Relaxed crystal structures

Tl2Se3 (C2/c), relaxed in r2SCAN:
{"group": "C2/c", "cell": {"a": 12.79, "b": 6.39, "c": 7.59, "beta": 111.62}, "sites": [["Tl", "8f", 0.1119, 0.18, 0.4769], ["Se", "4e", 0, 0.6528, 0.25], ["Se", "8f", 0.1868, 0.3325, 0.0609]]}

Tl2S3 (P61), relaxed in r2SCAN:
{"group": "P6_1", "cell": {"a": 7.028, "c": 19.824}, "sites": [["Tl", "6a", 0.0083, 0.3288, -0.0003], ["Tl", "6a", 0.0075, 0.3624, 0.6667], ["S", "6a", 0.0032, 0.3672, 0.8706], ["S", "6a", -0.0095, 0.3122, 0.538], ["S", "6a", 0.0058, 0.6765, 0.7212]]}

Ga2Se3 (P61), relaxed in r2SCAN:
{"group": "P6_1", "cell": {"a": 6.788, "c": 19.09}, "sites": [["Ga", "6a", 0.0007, 0.3299, 0], ["Ga", "6a", 0.0234, 0.3685, 0.6638], ["Se", "6a", 0.0021, 0.36, 0.8714], ["Se", "6a", 0.0118, 0.3265, 0.5359], ["Se", "6a", 0.0135, 0.6783, 0.7132]]}

Ga2S3 (C2/c), relaxed in r2SCAN:
{"group": "C2/c", "cell": {"a": 9.425, "b": 6.019, "c": 7.2, "beta": 108.42}, "sites": [["Ga", "8f", 0.1924, 0.1501, 0.6157], ["S", "4e", 0, 0.7199, 0.25], ["S", "8f", 0.1167, 0.2199, 0.0939]]}

Tl2Se3 (P61), relaxed in r2SCAN:
{"group": "P6_1", "cell": {"a": 7.268, "c": 20.649}, "sites": [["Tl", "6a", 0.0034, 0.3307, -0.0004], ["Tl", "6a", 0.0152, 0.3643, 0.6667], ["Se", "6a", 0.0068, 0.3864, 0.8696], ["Se", "6a", -0.0164, 0.2992, 0.5377], ["Se", "6a", 0.0033, 0.6789, 0.7217]]}

Tl2S3 (C2/c), relaxed in r2SCAN:
{"group": "C2/c", "cell": {"a": 12.377, "b": 6.208, "c": 7.572, "beta": 116.26}, "sites": [["Tl", "8f", 0.1128, 0.196, 0.4952], ["S", "4e", 0, 0.6716, 0.25], ["S", "8f", 0.1908, 0.3156, 0.0481]]}

Ga2Se3 (C2/c), relaxed in r2SCAN:
{"group": "C2/c", "cell": {"a": 11.579, "b": 6.824, "c": 6.664, "beta": 95.35}, "sites": [["Ga", "8f", 0.1527, 0.1671, 0.6569], ["Se", "4e", 0, 0.6384, 0.25], ["Se", "8f", 0.158, 0.1666, 0.2847]]}

Ga2S3 (C2/c), relaxed in r2SCAN:
{"group": "C2/c", "cell": {"a": 11.022, "b": 6.503, "c": 6.371, "beta": 95.66}, "sites": [["Ga", "8f", 0.1519, 0.1711, 0.6583], ["S", "4e", 0, 0.6398, 0.25], ["S", "8f", 0.1618, 0.1568, 0.2922]]}
